Relaxed structures: Pm-3m ScRh3(110) on Fm-3m KF(100)

2 cells of ScRh3(110) on 3 of KF(100), with [001] along [011]; the film is strained by +1.7% and −4.1% in the plane and +1.7% along its normal. The learned potential PET-MAD placed the film on the substrate, for up to three pairs of terminations. DFT then relaxed up to 6 Å on each side of the interface, with the rest of the substrate held and the rest of the film rigid, and the same atoms of each slab alone.

The interface (21 F, 21 K, 30 Rh and 10 Sc atoms), relaxed in r2SCAN+rVV10:
82
Lattice="3.7311 0 0 0 11.1933 0 0 0 44.8" pbc="T T F"
K 0 0 6.914
F 1.865 1.864 6.936
K 0 3.731 6.914
F 1.865 5.595 6.936
K 0 7.462 6.914
F 1.865 9.326 6.936
F 0.004 0.005 9.547
F 0.004 3.737 9.547
F 0.004 7.468 9.547
K 1.875 1.873 9.56
K 1.875 5.604 9.56
K 1.875 9.335 9.56
K 0 0 12.204
F 1.866 1.866 12.204
K 0 3.731 12.204
F 1.866 5.597 12.204
K 0 7.462 12.204
F 1.866 9.328 12.204
F 0 0 14.842
K 1.866 1.866 14.842
F 0 3.731 14.842
K 1.866 5.597 14.842
F 0 7.462 14.842
K 1.866 9.328 14.842
K 0 0 17.48
F 1.866 1.866 17.48
K 0 3.731 17.48
F 1.866 5.597 17.48
K 0 7.462 17.48
F 1.866 9.328 17.48
K 1.865 1.87 19.96
F 0.001 3.805 20.088
F 0 11.129 20.09
K 1.867 5.585 20.237
K 1.866 9.348 20.237
F 0.001 7.467 20.401
F 1.871 1.882 22.344
K 0.005 0.277 22.782
K 0.005 3.486 22.784
K 0.008 7.478 23.191
F 1.871 5.224 23.361
F 1.871 9.736 23.362
Sc 1.873 4.776 25.472
Sc 1.873 10.189 25.472
Rh 1.873 1.887 25.577
Rh 1.873 7.483 25.742
Rh 0.008 0.478 26.804
Rh 0.008 3.296 26.804
Rh 0.008 6.066 26.904
Rh 0.008 8.9 26.904
Rh 1.873 4.666 28.241
Rh 1.873 10.302 28.241
Sc 1.873 1.888 28.253
Sc 1.873 7.484 28.364
Rh 0.008 0.494 29.679
Rh 0.008 3.281 29.679
Rh 0.008 6.058 29.7
Rh 0.008 8.911 29.7
Rh 1.873 1.887 31.068
Sc 1.873 4.685 31.069
Rh 1.873 7.484 31.068
Sc 1.873 10.282 31.069
Rh 0.008 0.49 32.468
Rh 0.008 3.286 32.468
Rh 0.008 6.086 32.468
Rh 0.008 8.882 32.468
Rh 1.874 4.686 33.847
Rh 1.874 10.283 33.847
Sc 1.875 1.891 33.859
Sc 1.875 7.488 33.859
Rh 0.01 0.473 35.243
Rh 0.009 3.304 35.243
Rh 0.01 6.069 35.243
Rh 0.009 8.901 35.243
Sc 1.876 4.689 36.643
Sc 1.876 10.285 36.643
Rh 1.875 1.888 36.668
Rh 1.875 7.485 36.668
Rh 0.008 0.531 37.907
Rh 0.01 3.239 37.908
Rh 0.008 6.128 37.907
Rh 0.01 8.836 37.908

The strained slab of Pm-3m ScRh3(110) alone (30 Rh and 10 Sc atoms), relaxed in r2SCAN+rVV10:
40
Lattice="3.7311 0 0 0 11.1933 0 0 0 25.6" pbc="T T F"
Rh 1.873 1.891 6.636
Sc 1.873 4.69 6.649
Rh 1.873 7.488 6.636
Sc 1.873 10.287 6.649
Rh 0.007 0.506 7.915
Rh 0.007 3.276 7.915
Rh 0.007 6.103 7.915
Rh 0.007 8.873 7.915
Sc 1.873 1.892 9.349
Rh 1.873 4.689 9.301
Sc 1.873 7.489 9.349
Rh 1.873 10.286 9.301
Rh 0.007 0.485 10.741
Rh 0.007 3.298 10.741
Rh 0.007 6.082 10.741
Rh 0.007 8.895 10.741
Rh 1.872 1.892 12.124
Sc 1.872 4.69 12.125
Rh 1.872 7.488 12.124
Sc 1.872 10.287 12.125
Rh 0.007 0.494 13.524
Rh 0.007 3.29 13.524
Rh 0.007 6.091 13.524
Rh 0.007 8.887 13.524
Sc 1.873 1.896 14.915
Rh 1.873 4.691 14.903
Sc 1.873 7.492 14.915
Rh 1.873 10.287 14.903
Rh 0.009 0.477 16.299
Rh 0.008 3.308 16.299
Rh 0.009 6.074 16.299
Rh 0.008 8.905 16.299
Rh 1.873 1.893 17.724
Sc 1.875 4.693 17.699
Rh 1.873 7.489 17.724
Sc 1.875 10.29 17.699
Rh 0.007 0.535 18.963
Rh 0.009 3.244 18.964
Rh 0.007 6.132 18.963
Rh 0.009 8.841 18.964

The interface (21 F, 21 K, 30 Rh and 10 Sc atoms), relaxed in r2SCAN+rVV10:
82
Lattice="3.7311 0 0 0 11.1933 0 0 0 44.8" pbc="T T F"
K 0 0 7.104
F 1.865 1.864 7.127
K 0 3.731 7.104
F 1.865 5.595 7.127
K 0 7.462 7.104
F 1.865 9.326 7.127
F 0.004 0.005 9.738
F 0.004 3.737 9.738
F 0.004 7.468 9.738
K 1.875 1.873 9.751
K 1.875 5.604 9.751
K 1.875 9.335 9.751
K 0 0 12.394
F 1.866 1.866 12.394
K 0 3.731 12.394
F 1.866 5.597 12.394
K 0 7.462 12.394
F 1.866 9.328 12.394
F 0 0 15.033
K 1.866 1.866 15.033
F 0 3.731 15.033
K 1.866 5.597 15.033
F 0 7.462 15.033
K 1.866 9.328 15.033
K 0 0 17.671
F 1.866 1.866 17.671
K 0 3.731 17.671
F 1.866 5.597 17.671
K 0 7.462 17.671
F 1.866 9.328 17.671
K 1.861 1.869 20.307
F 3.727 3.741 20.331
K 1.861 5.617 20.338
F 3.727 7.482 20.304
K 1.861 9.329 20.302
F 3.727 11.188 20.277
F 1.859 1.778 22.94
K 3.724 11.175 22.891
K 3.724 3.719 22.978
F 1.859 5.72 22.994
K 3.724 7.53 22.968
F 1.859 9.356 22.984
Rh 1.858 1.128 25.334
Rh 1.858 6.438 25.333
Rh 1.858 9.314 25.262
Rh 1.858 3.76 25.504
Rh 3.724 7.951 26.57
Sc 3.724 10.757 26.571
Rh 3.724 2.382 26.7
Sc 3.724 5.2 26.738
Rh 1.858 0.926 28.018
Rh 1.858 9.385 27.98
Rh 1.858 3.784 28.119
Rh 1.858 6.578 28.052
Sc 3.724 2.346 29.446
Sc 3.724 7.983 29.395
Rh 3.724 10.754 29.423
Rh 3.724 5.182 29.484
Rh 1.858 0.969 30.833
Rh 1.858 3.77 30.832
Rh 1.858 6.566 30.833
Rh 1.858 9.367 30.832
Rh 3.723 2.369 32.232
Sc 3.723 5.167 32.232
Rh 3.723 7.966 32.232
Sc 3.723 10.764 32.232
Rh 1.858 0.96 33.621
Rh 1.858 3.775 33.622
Rh 1.858 6.557 33.621
Rh 1.858 9.371 33.622
Sc 3.724 2.37 34.985
Sc 3.724 7.967 34.985
Rh 3.726 5.166 35.057
Rh 3.726 10.763 35.057
Rh 1.861 0.979 36.425
Rh 1.86 3.756 36.424
Rh 1.861 6.576 36.425
Rh 1.86 9.353 36.424
Rh 3.728 2.366 37.707
Sc 3.728 5.168 37.718
Rh 3.728 7.963 37.707
Sc 3.728 10.764 37.718

The strained slab of Pm-3m ScRh3(110) alone (30 Rh and 10 Sc atoms), relaxed in r2SCAN+rVV10:
40
Lattice="3.7311 0 0 0 11.1933 0 0 0 25.6" pbc="T T F"
Rh 1.857 1.014 6.63
Rh 1.857 3.737 6.631
Rh 1.857 6.61 6.63
Rh 1.857 9.334 6.631
Rh 3.723 2.375 7.881
Sc 3.723 5.174 7.894
Rh 3.723 7.972 7.881
Sc 3.723 10.771 7.893
Rh 1.857 0.96 9.308
Rh 1.857 3.791 9.307
Rh 1.857 6.556 9.308
Rh 1.857 9.388 9.307
Sc 3.723 2.376 10.678
Rh 3.723 5.174 10.702
Sc 3.722 7.973 10.678
Rh 3.723 10.771 10.701
Rh 1.857 0.975 12.078
Rh 1.857 3.776 12.078
Rh 1.857 6.572 12.078
Rh 1.857 9.373 12.078
Rh 3.722 2.375 13.477
Sc 3.722 5.173 13.478
Rh 3.722 7.972 13.477
Sc 3.722 10.77 13.478
Rh 1.857 0.966 14.867
Rh 1.857 3.781 14.868
Rh 1.857 6.563 14.867
Rh 1.857 9.378 14.868
Sc 3.723 2.376 16.231
Sc 3.723 7.973 16.231
Rh 3.725 5.172 16.302
Rh 3.725 10.769 16.302
Rh 1.86 0.985 17.671
Rh 1.859 3.762 17.67
Rh 1.86 6.582 17.671
Rh 1.859 9.359 17.67
Rh 3.727 2.372 18.953
Sc 3.727 5.174 18.963
Rh 3.727 7.969 18.953
Sc 3.727 10.77 18.963
